Relaxed point defects in SiC (P3m1)

Each is one defect in a periodic cell, named by the atoms that it adds and removes. Nearby atoms may have rearranged, and its site needn't be the most stable one. Unless it was free, the lattice is the bulk crystal's, which may come from another functional.

Mn in place of one Si atom (C90MnSi89, charge +1, atomic moments summing to 2 μB), loosely relaxed in r2SCAN:
180
Lattice="9.2341 0 0 4.6171 7.997 0 0 0 25.182" pbc="T T T"
Si 0.001 0 0.003
Si 3.079 0 0.003
Si 6.156 0 0.002
Si 1.539 2.666 0.003
Si 4.618 2.666 0.004
Si 7.696 2.666 0.004
Si 3.079 5.332 0.002
Si 6.157 5.332 0.004
Si 9.235 5.332 0.003
C 0.002 0.002 1.886
C 3.08 0.002 1.886
C 6.158 0.002 1.885
C 1.541 2.667 1.886
C 4.619 2.667 1.887
C 7.697 2.667 1.886
C 3.08 5.333 1.885
C 6.158 5.333 1.886
C 9.236 5.333 1.886
Si 3.082 1.781 2.519
Si 6.16 1.781 2.519
Si 9.238 1.781 2.518
Si 4.621 4.446 2.519
Si 7.699 4.446 2.518
Si 10.777 4.446 2.518
Si 6.16 7.112 2.518
Si 9.238 7.112 2.518
Si 12.316 7.112 2.518
C 3.083 1.781 4.411
C 6.161 1.781 4.411
C 9.239 1.781 4.411
C 4.622 4.447 4.411
C 7.7 4.447 4.411
C 10.778 4.447 4.411
C 6.161 7.113 4.411
C 9.239 7.113 4.411
C 12.317 7.113 4.411
Si 0.002 0.002 5.033
Si 3.08 0.002 5.033
Si 6.158 0.002 5.033
Si 1.541 2.667 5.033
Si 4.619 2.668 5.033
Si 7.697 2.667 5.033
Si 3.08 5.333 5.033
Si 6.158 5.333 5.033
Si 9.236 5.333 5.033
C 0.001 0.001 6.922
C 3.08 0.001 6.922
C 6.158 0.001 6.923
C 1.541 2.667 6.922
C 4.619 2.667 6.922
C 7.697 2.667 6.922
C 3.079 5.333 6.922
C 6.158 5.333 6.922
C 9.236 5.333 6.922
Si 1.538 0.888 7.547
Si 4.616 0.887 7.548
Si 7.694 0.888 7.548
Si 3.077 3.553 7.548
Si 6.155 3.553 7.547
Si 9.233 3.553 7.547
Si 4.616 6.219 7.548
Si 7.694 6.219 7.548
Si 10.772 6.219 7.548
C 1.536 0.886 9.446
C 4.615 0.886 9.447
C 7.692 0.886 9.447
C 3.076 3.552 9.447
C 6.154 3.552 9.446
C 9.231 3.552 9.446
C 4.614 6.217 9.447
C 7.693 6.217 9.446
C 10.77 6.218 9.448
Si 0 0 10.06
Si 3.078 0 10.06
Si 6.156 0 10.063
Si 1.539 2.666 10.059
Si 4.618 2.667 10.06
Si 7.695 2.667 10.061
Si 3.078 5.331 10.063
Si 6.156 5.331 10.061
Si 9.234 5.331 10.062
C 0 0 11.956
C 3.079 0 11.956
C 6.156 0 11.961
C 1.54 2.667 11.955
C 4.62 2.668 11.955
C 7.694 2.667 11.956
C 3.078 5.332 11.961
C 6.157 5.331 11.956
C 9.235 5.332 11.959
Si 3.084 1.782 12.569
Si 6.16 1.781 12.579
Si 9.235 1.781 12.57
Si 4.621 4.446 12.579
Si 7.698 4.446 12.58
Si 10.776 4.445 12.578
Si 6.159 7.109 12.571
Si 9.236 7.111 12.578
Si 12.315 7.111 12.577
C 3.089 1.786 14.472
C 6.163 1.783 14.483
C 9.238 1.784 14.475
C 4.624 4.448 14.483
C 7.701 4.448 14.484
C 10.778 4.448 14.489
C 6.163 7.112 14.476
C 9.24 7.112 14.488
C 12.317 7.113 14.486
Si 0.009 0.007 15.07
Si 3.074 0.012 15.073
Si 6.159 0.007 15.099
Si 1.546 2.657 15.074
Si 4.624 2.671 15.099
Si 7.696 2.67 15.099
Si 3.084 5.331 15.1
Si 6.16 5.332 15.099
Si 9.235 5.332 15.104
C 6.156 -0.001 16.996
C 4.63 2.674 16.995
C 7.695 2.672 16.996
C 10.782 2.687 16.988
C 6.16 5.332 16.995
C 9.238 5.333 16.997
C 12.311 5.332 16.996
C 7.719 7.995 16.988
C 13.828 7.985 16.989
Mn 1.532 0.883 17.621
Si 4.627 0.916 17.643
Si 7.679 0.914 17.646
Si 3.106 3.55 17.642
Si 6.16 3.558 17.631
Si 9.215 3.559 17.639
Si 4.628 6.193 17.645
Si 7.691 6.199 17.639
Si 10.771 6.218 17.632
C 1.536 0.886 19.529
C 4.62 0.888 19.518
C 7.686 0.887 19.519
C 3.079 3.556 19.517
C 6.155 3.553 19.516
C 9.231 3.557 19.515
C 4.612 6.212 19.519
C 7.697 6.214 19.516
C 10.772 6.219 19.513
Si 9.207 1.787 20.149
Si 6.153 7.077 20.149
Si 3.096 1.786 20.151
Si 6.151 1.778 20.163
Si 4.616 4.436 20.162
Si 7.689 4.437 20.16
Si 10.77 4.442 20.155
Si 9.233 7.104 20.155
Si 12.306 7.103 20.155
C 3.069 1.77 22.038
C 6.149 1.772 22.046
C 9.23 1.77 22.037
C 4.611 4.436 22.045
C 7.688 4.437 22.044
C 10.767 4.437 22.04
C 6.15 7.105 22.037
C 9.229 7.102 22.04
C 12.306 7.103 22.04
Si 1.535 0.885 22.674
Si 4.614 0.883 22.673
Si 7.691 0.883 22.673
Si 3.073 3.553 22.673
Si 6.153 3.551 22.678
Si 9.232 3.553 22.673
Si 4.611 6.216 22.673
Si 7.694 6.216 22.673
Si 10.77 6.216 22.673
C 1.537 0.887 24.553
C 4.614 0.887 24.553
C 7.694 0.887 24.553
C 3.076 3.551 24.553
C 6.154 3.552 24.557
C 9.232 3.552 24.553
C 4.616 6.218 24.553
C 7.693 6.218 24.553
C 10.771 6.218 24.553

Mn in place of one Si atom (C90MnSi89, charge -1, atomic moments summing to 3.5 μB), loosely relaxed in r2SCAN:
180
Lattice="9.2341 0 0 4.6171 7.997 0 0 0 25.182" pbc="T T T"
Si 3.079 0.002 0
Si 6.167 0.007 0.002
Si 7.695 2.678 -0.001
Si 6.155 5.331 -0.001
Si 9.236 5.333 0
Si 4.628 7.989 0.003
C 1.615 2.716 1.819
C 7.626 2.75 1.843
C 4.649 7.891 1.844
C 6.169 0.008 1.89
C 4.619 2.671 1.878
C 3.081 5.333 1.879
C 6.161 5.335 1.885
C 9.234 5.341 1.885
C 7.701 7.994 1.886
Si 3.077 1.775 2.511
Si 6.174 1.795 2.517
Mn 9.243 1.787 2.501
Si 7.689 4.45 2.512
Si 10.772 4.449 2.51
Si 4.626 4.452 2.51
Si 6.153 7.103 2.511
Si 9.246 7.118 2.513
Si 12.338 7.115 2.515
C 3.074 1.782 4.411
C 6.158 1.785 4.416
C 4.619 4.446 4.412
C 7.695 4.448 4.416
C 10.774 4.442 4.411
C 6.158 7.11 4.416
C 9.239 7.114 4.413
C 12.318 7.11 4.416
C 9.223 1.773 4.536
Si 3.073 0.001 5.028
Si 6.161 0.004 5.029
Si 9.235 0.01 5.046
Si 4.613 2.666 5.028
Si 7.703 2.665 5.046
Si 10.754 2.658 5.04
Si 6.156 5.334 5.032
Si 9.231 5.329 5.028
Si 12.31 5.331 5.028
C 3.076 0 6.926
C 6.155 0 6.927
C 1.544 2.67 6.944
C 4.613 2.667 6.927
C 7.68 2.673 6.949
C 3.076 5.329 6.927
C 6.152 5.33 6.93
C 9.233 5.331 6.926
C 4.615 7.982 6.95
Si 4.612 0.887 7.55
Si 7.689 6.217 7.55
Si 1.532 0.886 7.554
Si 7.693 0.887 7.554
Si 3.075 3.553 7.557
Si 6.147 3.553 7.56
Si 9.227 3.55 7.554
Si 4.612 6.213 7.56
Si 10.769 6.217 7.55
C 1.534 0.884 9.457
C 4.611 0.885 9.452
C 7.689 0.885 9.457
C 3.074 3.551 9.459
C 6.147 3.552 9.46
C 9.228 3.551 9.457
C 4.61 6.212 9.46
C 7.689 6.216 9.453
C 10.768 6.216 9.453
Si 4.614 2.665 10.074
Si 7.691 2.665 10.071
Si 10.771 2.665 10.072
Si 6.152 5.33 10.074
Si 9.231 5.331 10.071
Si 12.309 5.33 10.074
Si 7.692 7.996 10.07
Si 10.77 7.996 10.071
Si 13.848 7.994 10.071
C 3.077 0 11.963
C 6.154 0 11.963
C 9.233 0 11.964
C 4.615 2.665 11.966
C 7.694 2.666 11.964
C 10.772 2.666 11.965
C 6.155 5.332 11.966
C 9.233 5.332 11.964
C 12.31 5.331 11.966
Si 3.079 1.779 12.592
Si 6.157 1.779 12.591
Si 9.235 1.779 12.591
Si 4.618 4.445 12.592
Si 7.697 4.445 12.592
Si 10.774 4.445 12.592
Si 6.158 7.111 12.592
Si 9.236 7.111 12.592
Si 12.313 7.111 12.591
C 3.083 1.782 14.487
C 6.161 1.782 14.487
C 9.239 1.782 14.486
C 4.622 4.448 14.487
C 7.701 4.448 14.487
C 10.778 4.448 14.487
C 6.161 7.114 14.487
C 9.239 7.114 14.487
C 12.317 7.114 14.487
Si 0.003 0.003 15.11
Si 3.081 0.003 15.111
Si 6.159 0.003 15.111
Si 1.541 2.668 15.11
Si 4.62 2.668 15.11
Si 7.698 2.668 15.11
Si 3.081 5.334 15.11
Si 6.159 5.334 15.11
Si 9.237 5.334 15.111
C 0.002 0.004 16.996
C 3.08 0.003 16.998
C 6.159 0.003 16.997
C 1.541 2.668 16.996
C 4.619 2.668 16.997
C 7.698 2.668 16.996
C 3.08 5.334 16.997
C 6.159 5.334 16.997
C 9.237 5.334 16.998
Si 1.539 0.889 17.625
Si 4.617 0.889 17.625
Si 7.695 0.889 17.625
Si 3.077 3.554 17.623
Si 6.157 3.554 17.623
Si 9.234 3.554 17.625
Si 4.617 6.221 17.623
Si 7.695 6.22 17.625
Si 10.773 6.221 17.625
C 1.538 0.888 19.509
C 4.617 0.887 19.509
C 7.695 0.888 19.509
C 3.076 3.553 19.505
C 6.156 3.552 19.504
C 9.233 3.553 19.508
C 4.616 6.221 19.504
C 7.694 6.219 19.508
C 10.772 6.22 19.508
Si 3.075 1.774 20.142
Si 6.153 1.774 20.144
Si 9.231 1.774 20.146
Si 4.614 4.44 20.134
Si 7.691 4.44 20.143
Si 10.77 4.441 20.142
Si 6.153 7.105 20.143
Si 9.231 7.106 20.146
Si 12.309 7.106 20.145
C 3.075 1.771 22.029
C 6.152 1.771 22.032
C 9.23 1.773 22.034
C 4.612 4.438 22.012
C 7.69 4.439 22.029
C 10.768 4.44 22.029
C 6.152 7.103 22.03
C 9.229 7.104 22.035
C 12.307 7.105 22.032
Si 1.539 0.885 22.664
Si 4.616 0.887 22.666
Si 7.695 0.887 22.671
Si 3.081 3.555 22.651
Si 6.15 3.555 22.654
Si 9.231 3.555 22.663
Si 4.615 6.212 22.655
Si 7.692 6.217 22.666
Si 10.772 6.218 22.667
C 1.542 0.886 24.541
C 4.619 0.887 24.55
C 3.087 3.558 24.522
C 6.148 3.558 24.525
C 9.235 3.559 24.539
C 4.617 6.209 24.525
C 7.694 6.219 24.549
C 10.773 6.222 24.55
C 7.701 0.891 24.551
Si 1.547 2.671 25.159
Si 4.621 2.672 25.17
Si 3.085 5.332 25.172

Mn in place of one Si atom (C90MnSi89, charge -3, atomic moments summing to 3.9 μB), loosely relaxed in r2SCAN:
180
Lattice="9.2341 0 0 4.6171 7.997 0 0 0 25.182" pbc="T T T"
Si 1.547 2.662 0.016
Si 4.616 2.664 -0.001
Si 7.684 2.663 0.016
Si 3.083 5.318 -0.001
Si 6.149 5.318 0.002
Si 9.234 5.315 0.008
Si 4.616 7.976 0.015
Si 7.688 7.991 0.007
Si 10.777 7.991 0.007
C 1.661 2.732 1.832
C 7.575 2.735 1.83
C 4.621 7.85 1.83
C 4.62 2.656 1.887
C 6.162 5.33 1.887
C 9.235 5.327 1.891
C 12.31 5.332 1.887
C 7.697 7.993 1.891
C 10.773 7.992 1.891
Si 3.07 1.793 2.499
Si 6.174 1.794 2.499
Mn 9.238 1.775 2.519
Si 4.623 4.443 2.499
Si 7.688 4.419 2.497
Si 10.787 4.422 2.498
Si 6.136 7.109 2.497
Si 9.238 7.106 2.506
Si 12.34 7.111 2.498
C 3.084 1.784 4.414
C 6.163 1.784 4.415
C 4.623 4.446 4.413
C 7.698 4.444 4.415
C 10.782 4.444 4.414
C 6.158 7.111 4.415
C 9.24 7.111 4.415
C 12.322 7.111 4.414
C 9.242 1.783 4.582
Si 3.074 0.005 5.016
Si 6.166 0.005 5.016
Si 9.237 0.02 5.038
Si 4.62 2.665 5.02
Si 7.713 2.658 5.038
Si 10.762 2.659 5.038
Si 3.08 5.334 5.02
Si 6.16 5.334 5.02
Si 9.237 5.324 5.015
C 3.08 0.004 6.925
C 6.158 0.004 6.925
C 4.62 2.672 6.93
C 3.082 5.334 6.93
C 6.156 5.333 6.93
C 9.236 5.334 6.925
C 1.557 2.678 6.955
C 7.683 2.678 6.955
C 4.62 7.984 6.955
Si 1.536 0.892 7.549
Si 4.617 0.891 7.544
Si 7.697 0.891 7.549
Si 9.234 3.553 7.549
Si 7.694 6.221 7.543
Si 10.774 6.221 7.543
Si 3.082 3.558 7.558
Si 6.153 3.558 7.557
Si 4.617 6.218 7.557
C 1.538 0.891 9.457
C 4.615 0.892 9.452
C 7.692 0.891 9.457
C 3.08 3.559 9.463
C 6.15 3.559 9.462
C 9.232 3.558 9.457
C 4.615 6.218 9.462
C 7.692 6.222 9.451
C 10.772 6.222 9.451
Si 3.079 0.006 10.069
Si 6.157 0.005 10.069
Si 9.235 0.004 10.07
Si 4.618 2.672 10.075
Si 7.695 2.672 10.07
Si 10.775 2.672 10.07
Si 6.156 5.337 10.075
Si 9.235 5.337 10.069
Si 12.314 5.337 10.075
C 3.08 0.009 11.961
C 6.157 0.009 11.961
C 9.236 0.01 11.962
C 4.619 2.674 11.965
C 7.696 2.676 11.962
C 10.775 2.676 11.962
C 6.158 5.341 11.965
C 9.236 5.342 11.961
C 12.313 5.342 11.965
Si 3.082 1.79 12.596
Si 6.16 1.79 12.596
Si 9.238 1.791 12.594
Si 4.621 4.456 12.597
Si 7.7 4.456 12.596
Si 10.776 4.457 12.596
Si 6.16 7.122 12.596
Si 9.238 7.122 12.596
Si 12.316 7.122 12.596
C 3.083 1.799 14.485
C 6.162 1.799 14.485
C 9.24 1.8 14.483
C 4.623 4.465 14.486
C 7.701 4.465 14.485
C 10.778 4.465 14.486
C 6.162 7.131 14.485
C 9.24 7.131 14.486
C 12.318 7.131 14.485
Si 3.081 0.018 15.119
Si 6.159 0.018 15.118
Si 9.237 0.019 15.117
Si 4.62 2.683 15.118
Si 7.699 2.683 15.117
Si 10.776 2.683 15.118
Si 6.16 5.35 15.118
Si 9.237 5.349 15.119
Si 12.315 5.35 15.118
C 3.078 0.01 16.997
C 6.157 0.01 16.996
C 9.235 0.011 16.994
C 4.617 2.675 16.995
C 7.696 2.675 16.995
C 10.773 2.675 16.995
C 6.157 5.341 16.995
C 9.235 5.341 16.997
C 12.312 5.341 16.995
Si 1.537 0.894 17.625
Si 4.615 0.893 17.625
Si 7.694 0.893 17.625
Si 3.075 3.559 17.622
Si 6.155 3.558 17.622
Si 9.232 3.558 17.625
Si 4.615 6.226 17.622
Si 7.693 6.225 17.625
Si 10.771 6.225 17.625
C 1.535 0.882 19.507
C 4.614 0.881 19.506
C 7.692 0.882 19.506
C 3.073 3.546 19.501
C 6.155 3.546 19.501
C 9.23 3.546 19.507
C 4.614 6.215 19.501
C 7.692 6.213 19.506
C 10.769 6.213 19.506
Si 3.072 1.766 20.14
Si 6.151 1.766 20.139
Si 9.228 1.766 20.144
Si 4.612 4.432 20.127
Si 7.689 4.432 20.14
Si 10.767 4.432 20.14
Si 6.151 7.097 20.14
Si 9.228 7.097 20.143
Si 12.306 7.097 20.139
C 3.07 1.755 22.028
C 6.147 1.755 22.027
C 9.226 1.756 22.033
C 4.609 4.422 22.003
C 7.688 4.422 22.028
C 10.764 4.422 22.027
C 6.149 7.088 22.028
C 9.226 7.087 22.034
C 12.303 7.088 22.027
Si 1.535 0.871 22.674
Si 4.612 0.873 22.671
Si 7.689 0.871 22.673
Si 3.079 3.54 22.656
Si 6.143 3.54 22.655
Si 9.229 3.537 22.674
Si 4.611 6.194 22.655
Si 7.689 6.201 22.671
Si 10.769 6.201 22.67
C 1.535 0.877 24.546
C 7.691 0.877 24.545
C 3.084 3.547 24.519
C 6.142 3.546 24.518
C 9.231 3.542 24.546
C 4.613 6.197 24.518
C 4.613 0.876 24.551
C 7.691 6.208 24.552
C 10.769 6.208 24.551

Mn in place of one Si atom (C90MnSi89, charge -2, atomic moments summing to 4.1 μB), loosely relaxed in r2SCAN:
180
Lattice="9.2341 0 0 4.6171 7.997 0 0 0 25.182" pbc="T T T"
Si 1.545 2.666 0.016
Si 4.617 2.67 0.001
Si 7.686 2.666 0.019
Si 3.084 5.326 0.001
Si 6.149 5.325 0.003
Si 9.234 5.326 0.006
Si 4.615 7.984 0.019
Si 7.692 7.996 0.007
Si 10.775 7.996 0.009
C 1.666 2.739 1.824
C 7.573 2.741 1.827
C 4.622 7.853 1.827
C 3.079 0.002 1.885
C 6.159 0.001 1.888
C 4.621 2.661 1.885
C 6.166 5.336 1.886
C 9.237 5.33 1.885
C 12.31 5.336 1.885
Si 3.07 1.8 2.496
Si 6.176 1.801 2.496
Mn 9.241 1.781 2.515
Si 4.625 4.448 2.5
Si 7.69 4.423 2.498
Si 10.789 4.424 2.496
Si 6.135 7.114 2.498
Si 9.238 7.111 2.503
Si 12.344 7.114 2.496
C 3.086 1.789 4.41
C 6.168 1.788 4.411
C 4.625 4.449 4.412
C 7.701 4.448 4.415
C 10.786 4.448 4.411
C 6.162 7.115 4.415
C 9.243 7.115 4.41
C 12.325 7.117 4.411
C 9.244 1.785 4.581
Si 3.078 0.01 5.01
Si 6.167 0.008 5.011
Si 9.241 0.024 5.036
Si 4.624 2.667 5.017
Si 7.718 2.662 5.036
Si 10.763 2.662 5.033
Si 6.163 5.337 5.018
Si 9.241 5.329 5.01
Si 12.316 5.339 5.017
C 3.078 0.003 6.922
C 6.158 0.003 6.923
C 1.554 2.676 6.95
C 4.618 2.671 6.929
C 3.082 5.332 6.929
C 6.155 5.332 6.93
C 9.235 5.332 6.922
C 7.681 2.676 6.953
C 4.618 7.982 6.954
Si 1.535 0.891 7.544
Si 4.615 0.89 7.538
Si 7.696 0.89 7.546
Si 9.233 3.551 7.544
Si 7.693 6.22 7.539
Si 10.772 6.219 7.538
Si 3.079 3.556 7.552
Si 6.152 3.556 7.554
Si 4.615 6.217 7.554
C 10.768 6.216 9.45
C 1.534 0.885 9.456
C 4.611 0.887 9.45
C 7.688 0.885 9.458
C 3.076 3.554 9.46
C 6.146 3.554 9.462
C 9.228 3.552 9.455
C 4.611 6.212 9.462
C 7.688 6.216 9.451
Si 3.075 0 10.063
Si 6.152 -0.001 10.063
Si 4.613 2.667 10.069
Si 7.69 2.666 10.064
Si 10.771 2.666 10.063
Si 6.152 5.331 10.07
Si 9.231 5.331 10.063
Si 12.31 5.33 10.069
Si 13.848 7.995 10.064
C 3.079 0.004 11.962
C 6.156 0.004 11.962
C 9.235 0.004 11.963
C 4.618 2.668 11.966
C 7.695 2.67 11.963
C 10.774 2.67 11.962
C 6.158 5.336 11.967
C 9.235 5.336 11.962
C 12.311 5.336 11.966
Si 3.08 1.783 12.59
Si 6.159 1.783 12.59
Si 9.238 1.784 12.588
Si 4.62 4.449 12.59
Si 7.699 4.449 12.59
Si 10.775 4.449 12.59
Si 6.159 7.116 12.59
Si 9.237 7.115 12.59
Si 12.315 7.115 12.59
C 3.086 1.787 14.487
C 6.164 1.787 14.487
C 9.242 1.787 14.486
C 4.625 4.453 14.488
C 7.703 4.452 14.487
C 10.781 4.453 14.487
C 6.164 7.119 14.487
C 9.242 7.119 14.488
C 12.32 7.119 14.487
Si 0.005 0.008 15.112
Si 3.083 0.007 15.112
Si 6.161 0.007 15.113
Si 1.543 2.672 15.111
Si 4.622 2.673 15.112
Si 7.701 2.673 15.112
Si 3.083 5.339 15.112
Si 6.161 5.339 15.112
Si 9.239 5.339 15.113
C 0.002 0.004 16.997
C 3.08 0.003 16.998
C 6.158 0.003 16.999
C 1.541 2.669 16.996
C 4.619 2.669 16.998
C 7.698 2.669 16.997
C 3.08 5.335 16.998
C 6.159 5.335 16.998
C 9.236 5.335 16.998
Si 1.538 0.89 17.629
Si 4.616 0.889 17.63
Si 7.695 0.89 17.629
Si 3.076 3.555 17.628
Si 6.156 3.555 17.628
Si 9.234 3.555 17.63
Si 4.616 6.222 17.628
Si 7.695 6.221 17.63
Si 10.772 6.22 17.63
C 1.535 0.885 19.508
C 4.613 0.885 19.508
C 7.691 0.885 19.507
C 3.073 3.55 19.505
C 6.154 3.55 19.505
C 9.23 3.55 19.508
C 4.613 6.218 19.504
C 7.691 6.216 19.509
C 10.769 6.216 19.508
Si 4.611 4.437 20.141
Si 3.071 1.771 20.151
Si 6.15 1.771 20.151
Si 9.228 1.771 20.154
Si 7.69 4.437 20.153
Si 10.766 4.437 20.152
Si 6.15 7.103 20.151
Si 9.228 7.102 20.152
Si 12.306 7.103 20.15
C 3.068 1.767 22.031
C 6.147 1.766 22.029
C 9.224 1.767 22.034
C 4.608 4.432 22.009
C 7.686 4.432 22.033
C 10.764 4.432 22.032
C 6.146 7.099 22.031
C 9.225 7.099 22.035
C 12.302 7.099 22.029
Si 1.532 0.882 22.682
Si 4.611 0.883 22.675
Si 7.688 0.881 22.681
Si 3.079 3.55 22.667
Si 6.142 3.549 22.666
Si 9.229 3.545 22.683
Si 4.609 6.205 22.665
Si 7.687 6.212 22.675
Si 10.769 6.211 22.675
C 1.538 0.88 24.548
C 4.615 0.884 24.548
C 7.688 0.881 24.546
C 3.083 3.553 24.524
C 6.146 3.553 24.522
C 9.229 3.552 24.549
C 4.614 6.206 24.521
C 7.69 6.214 24.548
C 10.771 6.215 24.548

Mn in place of one Si atom (C90MnSi89, atomic moments summing to 2.8 μB), loosely relaxed in r2SCAN:
180
Lattice="9.2341 0 0 4.6171 7.997 0 0 0 25.182" pbc="T T T"
Si 3.076 0.007 -0.001
Si 6.154 0.006 0
Si 9.232 0.007 -0.001
Si 4.616 2.671 -0.001
Si 7.693 2.672 -0.001
Si 10.771 2.674 -0.001
Si 9.233 5.339 -0.002
Si 12.311 5.339 -0.002
C 3.078 0.005 1.887
C 6.156 0.005 1.888
C 9.235 0.005 1.887
C 4.618 2.671 1.886
C 7.695 2.671 1.887
C 10.774 2.671 1.887
C 6.157 5.337 1.885
C 9.234 5.338 1.886
C 12.313 5.337 1.886
Si 3.081 1.784 2.516
Si 6.159 1.784 2.516
Si 9.237 1.784 2.516
Si 4.62 4.45 2.515
Si 7.698 4.45 2.515
Si 10.776 4.45 2.515
Si 6.159 7.115 2.516
Si 9.237 7.115 2.517
Si 12.315 7.115 2.516
C 3.083 1.782 4.41
C 6.161 1.783 4.41
C 9.239 1.782 4.41
C 4.622 4.448 4.409
C 7.7 4.448 4.409
C 10.778 4.448 4.409
C 6.161 7.114 4.41
C 9.239 7.114 4.41
C 12.317 7.114 4.41
Si 0.002 0.002 5.033
Si 3.08 0.002 5.033
Si 6.158 0.002 5.032
Si 1.541 2.668 5.032
Si 4.619 2.668 5.032
Si 7.697 2.668 5.032
Si 3.08 5.334 5.032
Si 6.158 5.334 5.033
Si 9.236 5.334 5.032
C 0.003 -0.001 6.92
C 3.08 0 6.92
C 6.159 0 6.92
C 1.542 2.665 6.919
C 4.619 2.665 6.919
C 7.697 2.665 6.919
C 3.081 5.331 6.92
C 6.158 5.331 6.92
C 9.237 5.331 6.919
Si 4.617 0.886 7.55
Si 7.695 0.886 7.549
Si 9.234 3.551 7.549
Si 10.773 6.217 7.55
Si 1.539 0.886 7.55
Si 3.078 3.551 7.55
Si 6.156 3.551 7.551
Si 4.617 6.216 7.551
Si 7.695 6.216 7.55
C 1.538 0.881 9.444
C 4.616 0.882 9.443
C 7.695 0.882 9.443
C 3.077 3.546 9.444
C 6.155 3.546 9.445
C 9.233 3.546 9.443
C 4.616 6.212 9.446
C 7.694 6.213 9.444
C 10.772 6.213 9.444
Si 1.541 2.66 10.068
Si 4.619 2.66 10.069
Si 7.697 2.661 10.068
Si 3.079 5.325 10.067
Si 6.159 5.325 10.067
Si 9.237 5.325 10.065
Si 4.619 7.992 10.067
Si 7.698 7.992 10.067
Si 10.776 7.994 10.064
C 10.778 7.993 11.949
C 1.543 2.656 11.956
C 4.621 2.658 11.958
C 7.699 2.658 11.957
C 3.082 5.322 11.955
C 6.16 5.321 11.954
C 9.238 5.321 11.951
C 4.621 7.989 11.955
C 7.7 7.989 11.954
Si 3.085 1.771 12.587
Si 6.163 1.772 12.588
Si 9.241 1.772 12.587
Si 4.623 4.437 12.588
Si 7.703 4.437 12.587
Si 10.779 4.435 12.585
Si 6.164 7.099 12.579
Si 9.246 7.1 12.576
Si 12.316 7.102 12.579
C 3.088 1.766 14.483
C 6.166 1.775 14.486
C 9.244 1.767 14.484
C 4.624 4.436 14.484
C 7.706 4.437 14.482
C 10.782 4.434 14.484
C 6.169 7.094 14.469
C 9.257 7.096 14.463
C 12.317 7.1 14.471
Si 1.547 2.648 15.111
Si 4.621 2.658 15.111
Si 7.704 2.659 15.111
Si 3.083 5.324 15.106
Si 6.163 5.32 15.104
Si 9.242 5.324 15.109
Si 4.629 7.978 15.084
Si 7.709 7.974 15.085
Si 10.78 7.99 15.1
C 7.741 7.934 16.944
C 4.617 2.665 17.003
C 7.703 2.666 17.003
C 10.769 2.729 17.013
C 3.08 5.329 16.997
C 6.161 5.316 16.994
C 9.24 5.327 16.997
C 13.817 7.948 16.962
C 10.776 7.994 16.994
Mn 1.543 0.877 17.629
Si 4.607 0.889 17.626
Si 7.7 0.898 17.636
Si 6.158 3.545 17.625
Si 3.084 3.556 17.644
Si 9.231 3.563 17.642
Si 4.628 6.197 17.625
Si 7.697 6.203 17.614
Si 10.771 6.214 17.625
C 4.606 0.898 19.514
C 7.692 0.899 19.519
C 3.079 3.572 19.526
C 6.151 3.559 19.515
C 9.224 3.573 19.527
C 4.617 6.227 19.513
C 7.688 6.23 19.507
C 10.771 6.228 19.514
C 1.52 0.938 19.591
Si 6.146 1.78 20.147
Si 7.684 4.455 20.149
Si 6.15 7.118 20.14
Si 9.225 7.115 20.142
Si 12.308 7.115 20.145
Si 3.074 1.799 20.158
Si 9.216 1.803 20.165
Si 4.615 4.452 20.153
Si 10.765 4.452 20.151
C 6.145 1.78 22.042
C 4.61 4.448 22.045
C 10.764 4.446 22.044
C 7.683 4.45 22.042
C 6.147 7.117 22.043
C 9.225 7.112 22.038
C 12.303 7.113 22.04
C 3.072 1.785 22.054
C 9.215 1.788 22.06
Si 1.53 0.9 22.667
Si 4.611 0.893 22.668
Si 7.685 0.895 22.67
Si 3.073 3.564 22.67
Si 6.15 3.56 22.667
Si 9.224 3.565 22.672
Si 4.61 6.228 22.665
Si 7.689 6.228 22.665
Si 10.767 6.226 22.665
C 1.535 0.894 24.558
C 4.613 0.892 24.556
C 7.689 0.892 24.558
C 3.075 3.559 24.557
C 6.152 3.558 24.555
C 9.229 3.561 24.559
C 4.614 6.226 24.555
C 7.691 6.226 24.554
C 10.769 6.226 24.554
Si 6.155 5.338 25.179
